Relaxed structures from a DFT study of the aqueous equilibrium [B(OH)3] + C4H6O6 ⇌ [B(C4H4O6)(OH)] + 2 H2O; ligand, in any protonation state: L-tartrate

They can include metastable forms and fragments. Learned potentials proposed many of the starting structures.

A dissolved species (1 B, 4 C, 7 H and 8 O atoms, singlet), relaxed in B3LYP-D4 in a continuum of water:
20
pbc="F F F"
B -1.815 -0.826 0.673
O -0.042 -0.913 -2.676
C 0.286 0.087 -2.076
O 0.115 1.324 -2.528
C 0.971 0.071 -0.707
O 1.234 -1.244 -0.272
C 0.093 0.784 0.341
O -1.258 0.401 0.337
C 0.697 0.645 1.742
O 0.106 0.155 2.68
O 1.924 1.146 1.805
H 1.905 0.649 -0.805
H 0.122 1.856 0.096
O -1.169 -2.022 0.658
O -3.149 -0.84 0.988
H -0.323 1.306 -3.401
H 1.805 -1.708 -0.905
H 2.284 1.049 2.708
H -0.243 -1.964 0.334
H -3.543 0.044 1.009

A dissolved species (1 B, 4 C, 7 H and 8 O atoms, singlet), relaxed in B3LYP-D4 in a continuum of water:
20
pbc="F F F"
B 0.033 1.182 1.508
O -1.283 0.548 1.854
C -1.366 -0.639 1.284
O -2.327 -1.379 1.353
C -0.06 -0.914 0.526
O 0.807 0.126 0.915
C -0.298 -0.939 -0.994
O -0.892 0.279 -1.408
C 0.993 -1.177 -1.77
O 1.345 -0.453 -2.679
O 1.644 -2.259 -1.372
H 0.332 -1.897 0.83
H -0.966 -1.792 -1.215
O 0.693 1.881 2.52
O -0.398 2.211 0.353
H -0.593 0.483 -2.312
H 2.444 -2.393 -1.917
H 0.189 2.629 2.871
H 0.317 2.831 0.118
H -0.613 1.672 -0.465

A dissolved species (1 B, 4 C, 5 H and 7 O atoms, singlet), relaxed in B3LYP-D4 in a continuum of water:
17
pbc="F F F"
B -0.886 -1.06 -1.491
O -1.588 -1.293 1.961
C -0.843 -0.364 1.736
O -0.11 0.256 2.654
C -0.615 0.241 0.355
O -1.553 -0.272 -0.573
C 0.787 -0.167 -0.239
O 0.479 -1.059 -1.292
C 1.552 1.043 -0.766
O 1.708 1.294 -1.941
O 2.018 1.784 0.233
H -0.724 1.331 0.437
H 1.417 -0.669 0.509
O -1.458 -1.767 -2.486
H -0.239 -0.159 3.529
H 2.481 2.57 -0.114
H -2.426 -1.709 -2.512

A dissolved species (1 B, 4 C, 7 H and 8 O atoms, singlet), relaxed in B3LYP-D4 in a continuum of water:
20
pbc="F F F"
B -0.285 1.744 -0.96
O -1.536 1.322 -0.227
C -1.228 0.555 0.797
O -2.032 0.008 1.531
C 0.293 0.452 0.906
O 0.792 1.269 -0.119
C 0.822 -1.002 0.85
O 0.718 -1.652 2.099
C 0.237 -1.894 -0.259
O 0.002 -1.527 -1.402
O 0.042 -3.151 0.08
H 0.601 0.833 1.895
H 1.897 -0.927 0.614
O -0.239 3.08 -1.387
O -0.34 0.894 -2.272
H 0.01 3.681 -0.671
H -0.163 -0.074 -2.041
H 0.314 1.173 -2.938
H -0.171 -1.518 2.472
H 0.263 -3.264 1.031

A dissolved species with 12 outer waters (1 B, 4 C, 31 H and 20 O atoms, singlet), relaxed in B3LYP-D4 in a continuum of water:
56
pbc="F F F"
B -2.504 0.031 0.157
O -3.673 -0.566 -0.604
C -3.25 -1.49 -1.439
O -3.961 -2.116 -2.204
C -1.731 -1.636 -1.301
O -1.41 -0.887 -0.147
C -1.037 -1.084 -2.559
O -1.489 0.228 -2.792
C 0.487 -1.135 -2.402
O 1.215 -0.198 -2.706
O 0.913 -2.276 -1.918
H -1.468 -2.695 -1.171
H -1.292 -1.748 -3.404
O -2.713 0.209 1.529
O -2.259 1.39 -0.54
H -1.456 0.466 -3.761
H 1.902 -2.272 -1.68
H -3.02 1.105 1.811
H -1.518 1.944 -0.078
H -1.954 1.197 -1.472
O -1.31 0.891 -5.356
H -0.411 1.299 -5.285
H -1.906 1.616 -5.598
O -0.379 2.633 0.657
H 0.106 3.238 0.075
H 0.222 1.85 0.794
O 3.313 -2.266 -0.929
H 3.448 -1.283 -0.82
H 4.086 -2.603 -1.408
O 0.947 0.314 0.792
H 0.211 -0.197 0.389
H 1.167 -0.166 1.631
O -3.273 2.676 2.544
H -2.486 2.649 3.144
H -4.042 2.707 3.133
O -1.045 -0.333 3.666
H -1.57 -0.261 2.836
H -0.171 -0.698 3.406
O 2.527 -3.293 1.545
H 1.843 -3.954 1.355
H 2.822 -2.972 0.662
O -0.991 2.371 4.063
H -0.28 2.729 3.511
H -0.924 1.386 3.956
O 1.524 -1.171 2.979
H 1.889 -1.964 2.515
H 2.245 -0.82 3.552
O 3.21 0.407 -0.734
H 2.791 0.431 -1.613
H 2.423 0.405 -0.132
O 3.533 -0.128 4.575
H 3.306 -0.162 5.518
H 3.665 0.815 4.392
O 1.23 1.695 -4.761
H 1.223 1.1 -3.98
H 1.277 2.591 -4.393

A dissolved species with 12 outer waters (1 B, 4 C, 29 H and 19 O atoms, singlet), relaxed in B3LYP-D4 in a continuum of water:
53
pbc="F F F"
B 0.482 0.281 -1.484
O -1.462 -0.232 1.352
C -0.638 0.658 1.573
O -0.254 1.052 2.746
C 0.042 1.42 0.439
O -0.475 1.025 -0.817
C 1.576 1.099 0.345
O 1.687 0.262 -0.793
C 2.414 2.365 0.178
O 2.975 2.645 -0.872
O 2.437 3.077 1.275
H -0.141 2.492 0.604
H 1.938 0.569 1.237
O 0.299 -0.35 -2.654
H -0.704 0.545 3.56
H 2.956 3.963 1.196
H -0.68 -0.435 -2.928
O -1.253 -0.099 4.736
H -1.886 0.518 5.182
H -1.8 -0.835 4.367
O 1.672 -2.706 -3.122
H 1.226 -1.829 -3.064
H 2.359 -2.611 -3.799
O -3.359 -0.211 -0.771
H -3.965 -0.913 -0.489
H -2.647 -0.207 -0.097
O -0.265 -4.633 -3.381
H 0.467 -3.97 -3.336
H -0.028 -5.223 -4.112
O -2.641 -1.917 3.231
H -2.242 -2.796 3.148
H -2.254 -1.391 2.496
O 3.735 5.298 1.195
H 4.11 5.327 0.278
H 3.132 6.056 1.253
O 2.117 -2.589 -0.368
H 2.161 -1.616 -0.327
H 2.104 -2.763 -1.335
O 4.625 4.84 -1.323
H 4.255 5.381 -2.038
H 4.041 4.05 -1.268
O -2.2 -0.629 -3.245
H -2.649 -0.503 -2.373
H -2.345 -1.581 -3.476
O -0.709 -2.678 -0.105
H 0.272 -2.671 -0.157
H -0.938 -1.828 0.309
O -2.568 -3.261 -3.922
H -1.752 -3.784 -3.715
H -3.268 -3.663 -3.385
O -2.925 1.681 5.978
H -3.435 1.283 6.701
H -3.596 2.041 5.376
